Relaxed structures from a DFT study of the aqueous equilibrium [Ru(H2O)6]³⁺ + C6H5O⁻ ⇌ [Ru(C6H5O)(H2O)5]²⁺ + H2O; ligand, in any protonation state: phenolate

They can include metastable forms and fragments. Learned potentials proposed many of the starting structures.

A dissolved species (6 C, 15 H, 6 O and 1 Ru atoms, charge +2, doublet), relaxed in B3LYP-D4 in a continuum of water:
28
pbc="F F F"
Ru 0.555 -1.428 0.121
O 0.574 0.062 -1.103
C -0.1 1.207 -0.821
C 0.458 2.17 0.039
C -0.246 3.347 0.313
C -1.501 3.573 -0.263
C -2.051 2.613 -1.122
C -1.36 1.432 -1.402
H 1.443 1.988 0.476
H 0.193 4.092 0.982
H -2.047 4.494 -0.046
H -3.03 2.784 -1.578
H -1.78 0.676 -2.069
O 1.591 -2.484 -1.371
O 0.55 -3.154 1.343
O -0.493 -0.416 1.644
O -1.272 -2.055 -0.595
O 2.373 -0.886 0.926
H 1.119 -3.269 -1.699
H -0.387 0.554 1.625
H -1.997 -1.413 -0.478
H 2.362 -0.624 1.864
H 0.423 -3.024 2.298
H 1.76 -1.934 -2.157
H -0.246 -0.692 2.545
H 1.299 -3.766 1.242
H 3.097 -1.529 0.818
H -1.287 -2.32 -1.532

A dissolved species (6 C, 15 H, 6 O and 1 Ru atoms, charge +2, doublet), relaxed in B3LYP-D4 in a continuum of water:
28
pbc="F F F"
Ru -0.116 1.403 -1.172
O -1.012 -0.239 -0.118
C -0.379 -1.143 0.735
C 0.627 -1.949 0.202
C 1.284 -2.848 1.047
C 0.929 -2.943 2.397
C -0.09 -2.131 2.907
C -0.749 -1.218 2.077
H 0.883 -1.872 -0.855
H 2.074 -3.484 0.641
H 1.443 -3.651 3.051
H -0.375 -2.201 3.959
H -1.543 -0.572 2.461
O -2.051 1.984 -1.739
O 1.873 0.902 -0.706
O -0.312 2.467 0.582
O 0.033 0.186 -2.832
O 0.645 2.882 -2.105
H -1.894 0.003 0.219
H -2.664 2.112 -0.993
H -2.495 1.357 -2.337
H 2.464 1.671 -0.789
H 2.025 0.547 0.188
H -0.952 3.201 0.571
H 0.515 2.824 0.952
H -0.796 -0.22 -3.141
H 0.687 -0.532 -2.76
H -0.054 3.467 -2.444

A dissolved species (6 C, 15 H, 6 O and 1 Ru atoms, charge +2, doublet), relaxed in B3LYP-D4 in a continuum of water:
28
pbc="F F F"
Ru -1.225 0.684 -0.661
O -0.298 -1.006 -0.608
C 0.834 -1.191 0.116
C 0.801 -2.04 1.236
C 1.963 -2.249 1.982
C 3.161 -1.618 1.626
C 3.193 -0.777 0.508
C 2.039 -0.561 -0.251
H -0.14 -2.525 1.506
H 1.93 -2.91 2.853
H 4.066 -1.784 2.216
H 4.125 -0.285 0.218
H 2.058 0.08 -1.134
O 0.09 1.703 0.634
O -2.575 -0.288 -1.946
O -0.176 1.311 -2.319
O -2.329 0.163 1
O -2.348 2.47 -0.774
H 0.277 2.618 0.358
H 0.962 1.273 0.72
H -3.499 -0.28 -1.64
H -2.347 -1.228 -2.062
H 0.413 2.076 -2.19
H -0.706 1.49 -3.115
H -2.894 -0.624 0.898
H -1.808 0.028 1.813
H -2.267 3.087 -0.026
H -3.299 2.382 -0.959

A dissolved species (6 C, 15 H, 6 O and 1 Ru atoms, charge +2, doublet), relaxed in B3LYP-D4 in a continuum of water:
28
pbc="F F F"
Ru -1.418 -0.016 0.694
O -0.228 0.739 -0.62
C 1.059 0.486 -0.911
C 1.952 -0.187 -0.051
C 3.279 -0.382 -0.441
C 3.741 0.082 -1.678
C 2.856 0.753 -2.534
C 1.53 0.958 -2.157
H 1.618 -0.544 0.921
H 3.962 -0.901 0.237
H 4.781 -0.076 -1.973
H 3.203 1.122 -3.502
H 0.832 1.481 -2.815
O -2.296 1.885 0.875
O -2.846 -0.741 2.066
O -0.19 0.453 2.305
O -0.6 -1.938 0.547
O -2.754 -0.501 -0.834
H -1.699 2.605 0.605
H -3.105 2.006 0.348
H -3.773 -0.74 1.771
H -2.676 -1.623 2.44
H -0.612 1.021 2.973
H 0.181 -0.306 2.788
H -1.272 -2.641 0.495
H -0.013 -2.189 1.282
H -2.381 -1.072 -1.529
H -3.134 0.266 -1.297

A dissolved species (6 C, 15 H, 6 O and 1 Ru atoms, charge +2, doublet), relaxed in B3LYP-D4 in a continuum of water:
28
pbc="F F F"
Ru -0.822 1.291 -0.086
O -0.645 -0.272 1.027
C 0.273 -1.233 0.744
C -0.022 -2.24 -0.192
C 0.926 -3.232 -0.464
C 2.163 -3.229 0.19
C 2.451 -2.225 1.123
C 1.514 -1.227 1.402
H -0.993 -2.236 -0.692
H 0.692 -4.014 -1.191
H 2.9 -4.007 -0.025
H 3.415 -2.217 1.638
H 1.728 -0.437 2.125
O -2.313 0.413 -1.204
O -2.209 1.961 1.342
O 0.648 0.698 -1.477
O -1.102 3.055 -1.221
O 0.671 2.262 0.95
H -3.18 0.857 -1.192
H -2.097 0.237 -2.137
H -3.085 2.187 0.981
H -2.375 1.288 2.028
H 0.687 -0.261 -1.643
H 0.556 1.115 -2.352
H -1.444 3.831 -0.745
H -0.345 3.365 -1.749
H 0.473 2.46 1.883
H 1.536 1.811 0.939

A dissolved species (6 C, 15 H, 6 O and 1 Ru atoms, charge +2, doublet), relaxed in B3LYP-D4 in a continuum of water:
28
pbc="F F F"
Ru 0.145 -1.551 0.931
O -0.973 0.263 0.59
C -0.635 1.232 -0.356
C -0.753 0.891 -1.704
C -0.374 1.83 -2.67
C 0.097 3.09 -2.286
C 0.192 3.414 -0.928
C -0.168 2.482 0.05
H -1.141 -0.089 -1.986
H -0.46 1.573 -3.729
H 0.388 3.82 -3.045
H 0.556 4.397 -0.622
H -0.086 2.713 1.114
O -1.207 -2.542 -0.267
O -1.125 -1.904 2.566
O 1.464 -1.265 -0.689
O 1.051 -3.169 1.38
O 1.399 -0.396 2.083
H -1.232 0.674 1.434
H -1.209 -2.288 -1.207
H -2.133 -2.512 0.036
H -1.275 -1.13 3.136
H -0.793 -2.605 3.155
H 1.235 -0.53 -1.286
H 1.549 -2.047 -1.263
H 1.749 -3.393 0.74
H 2.327 -0.358 1.79
H 1.412 -0.6 3.035

A dissolved species (6 C, 15 H, 6 O and 1 Ru atoms, charge +2, doublet), relaxed in B3LYP-D4 in a continuum of water:
28
pbc="F F F"
Ru -1.214 -0.757 -0.594
O 0.697 -0.824 -0.368
C 1.45 0.11 0.26
C 1.2 0.496 1.59
C 2.025 1.439 2.207
C 3.104 2.003 1.515
C 3.356 1.611 0.194
C 2.538 0.67 -0.434
H 0.365 0.046 2.131
H 1.825 1.732 3.241
H 3.746 2.74 2.003
H 4.197 2.044 -0.354
H 2.726 0.357 -1.464
O -3.289 -0.774 -0.995
O -0.974 -0.027 -2.512
O -1.593 -1.487 1.296
O -1.058 -2.736 -1.287
O -1.408 1.234 0.07
H -3.863 -0.304 -0.366
H -3.698 -1.643 -1.149
H -0.521 -0.626 -3.132
H -0.514 0.83 -2.571
H -2.029 -0.871 1.912
H -2.088 -2.324 1.332
H -1.22 -2.83 -2.243
H -0.168 -3.103 -1.137
H -1.338 1.351 1.034
H -2.254 1.644 -0.182

A dissolved species (6 C, 15 H, 6 O and 1 Ru atoms, charge +2, doublet), relaxed in B3LYP-D4 in a continuum of water:
28
pbc="F F F"
Ru -0.379 -0.324 1.485
O 0.471 0.894 0.259
C 0.656 0.784 -1.07
C 0.88 -0.444 -1.725
C 1.096 -0.468 -3.104
C 1.094 0.717 -3.85
C 0.878 1.939 -3.199
C 0.663 1.977 -1.822
H 0.901 -1.371 -1.152
H 1.273 -1.426 -3.6
H 1.264 0.689 -4.929
H 0.877 2.871 -3.77
H 0.495 2.924 -1.304
O -1.307 -1.535 2.943
O -1.569 -1.219 0.004
O 0.778 0.572 2.995
O -1.887 1.071 1.801
O 1.076 -1.785 1.298
H -1.587 1.905 2.205
H 0.785 -2.634 0.92
H -2.468 -1.431 0.313
H -1.947 -2.192 2.616
H 1.481 1.138 2.63
H 1.543 -1.995 2.126
H -2.386 1.322 1.004
H -1.737 -1.075 3.685
H 0.273 1.144 3.6
H -1.215 -2.048 -0.362

A dissolved species with 12 outer waters (6 C, 39 H, 18 O and 1 Ru atoms, charge +2, doublet), relaxed in B3LYP-D4 in a continuum of water:
64
pbc="F F F"
Ru 0.085 0.071 -0.293
O -0.278 1.434 -1.675
C -0.912 2.601 -1.426
C -0.362 3.56 -0.555
C -1.043 4.758 -0.316
C -2.265 5.021 -0.944
C -2.802 4.076 -1.827
C -2.134 2.872 -2.07
H 0.602 3.359 -0.082
H -0.608 5.494 0.365
H -2.792 5.958 -0.753
H -3.751 4.274 -2.33
H -2.545 2.13 -2.759
O 1.055 -1.011 -1.818
O 0.447 -1.422 1.106
O -0.876 1.126 1.267
O -1.749 -0.789 -0.648
O 1.917 0.873 0.13
H 1.043 -2.006 -1.772
H -0.804 2.093 1.197
H -2.519 -0.183 -0.428
H 2.045 1.255 1.043
H 0.513 -1.062 2.028
H 0.706 -0.774 -2.71
H -0.488 0.865 2.152
H 1.205 -2.049 0.946
H 2.675 0.232 -0.001
H -1.907 -1.135 -1.576
O -0.36 -0.245 5.907
H -1.274 0.044 6.062
H -0.348 -1.173 6.189
O -1.506 -4.191 -1.891
H -1.762 -3.396 -2.406
H -1.789 -3.978 -0.971
O 0.421 0.091 3.307
H 1.232 0.651 3.289
H 0.145 -0.029 4.247
O -3.787 0.827 -0.147
H -3.509 1.68 -0.524
H -3.868 0.995 0.805
O 3.921 -0.878 0.045
H 4.478 -0.956 -0.744
H 3.482 -1.757 0.164
O 2.419 -3.095 0.492
H 2.002 -3.497 -0.312
H 2.657 -3.824 1.085
O 2.545 1.634 2.62
H 3.439 1.196 2.638
H 2.686 2.562 2.859
O -0.273 0.052 -3.942
H -0.346 0.764 -3.254
H 0.073 0.461 -4.749
O -2.131 -1.721 -3.101
H -3.021 -1.558 -3.45
H -1.526 -1.122 -3.602
O 1.11 -3.696 -1.765
H 1.55 -4.082 -2.538
H 0.148 -3.97 -1.819
O 4.859 0.269 2.381
H 4.616 -0.221 1.56
H 5.003 -0.414 3.054
O -2.21 -3.258 0.645
H -2.03 -2.347 0.331
H -1.502 -3.435 1.283

A dissolved species with 12 outer waters (6 C, 39 H, 18 O and 1 Ru atoms, charge +2, doublet), relaxed in B3LYP-D4 in a continuum of water:
64
pbc="F F F"
Ru -0.39 -0.257 -0.628
O 0.556 -1.994 -0.471
C 1.661 -2.08 0.312
C 1.544 -2.43 1.667
C 2.684 -2.486 2.473
C 3.946 -2.186 1.944
C 4.063 -1.848 0.591
C 2.93 -1.799 -0.227
H 0.556 -2.647 2.076
H 2.584 -2.757 3.528
H 4.833 -2.224 2.581
H 5.044 -1.622 0.165
H 3.011 -1.539 -1.285
O 1.203 0.758 0.264
O -2.063 -1.3 -1.391
O 0.464 0.074 -2.453
O -1.257 -0.468 1.205
O -1.374 1.566 -0.816
H 1.288 1.737 0.081
H 2.072 0.364 0.079
H -2.442 -1.029 -2.269
H -1.945 -2.281 -1.379
H 0.9 0.974 -2.534
H -0.06 -0.088 -3.295
H -1.604 -1.375 1.459
H -0.788 -0.036 1.97
H -1.281 2.149 -0.013
H -2.332 1.561 -1.084
O -3.947 1.467 -1.566
H -4.515 2.251 -1.516
H -4.289 0.817 -0.899
O -1.348 -3.788 -0.706
H -0.476 -3.318 -0.626
H -1.186 -4.629 -1.159
O -3.316 -0.283 -3.545
H -4.084 -0.772 -3.88
H -3.672 0.449 -2.985
O -4.364 -0.628 0.105
H -3.533 -0.974 -0.288
H -4.124 -0.395 1.015
O 1.425 3.387 -0.014
H 2.171 3.477 0.622
H 0.602 3.514 0.51
O -0.856 -0.239 -4.706
H -1.798 -0.255 -4.412
H -0.7 -1.103 -5.118
O 1.622 2.462 -2.631
H 1.544 2.899 -1.753
H 1.15 3.043 -3.248
O -0.909 3.022 1.388
H -1.579 3.602 1.779
H -0.659 2.367 2.087
O 3.498 3.218 1.82
H 3.647 3.955 2.435
H 4.356 3.084 1.385
O -2.197 -2.877 1.753
H -1.994 -3.362 0.919
H -3.165 -2.849 1.8
O -0.093 1.012 3.082
H 0.901 0.968 3.14
H -0.419 0.964 3.994
O 2.604 0.935 3.209
H 2.962 1.698 2.701
H 2.942 0.143 2.758
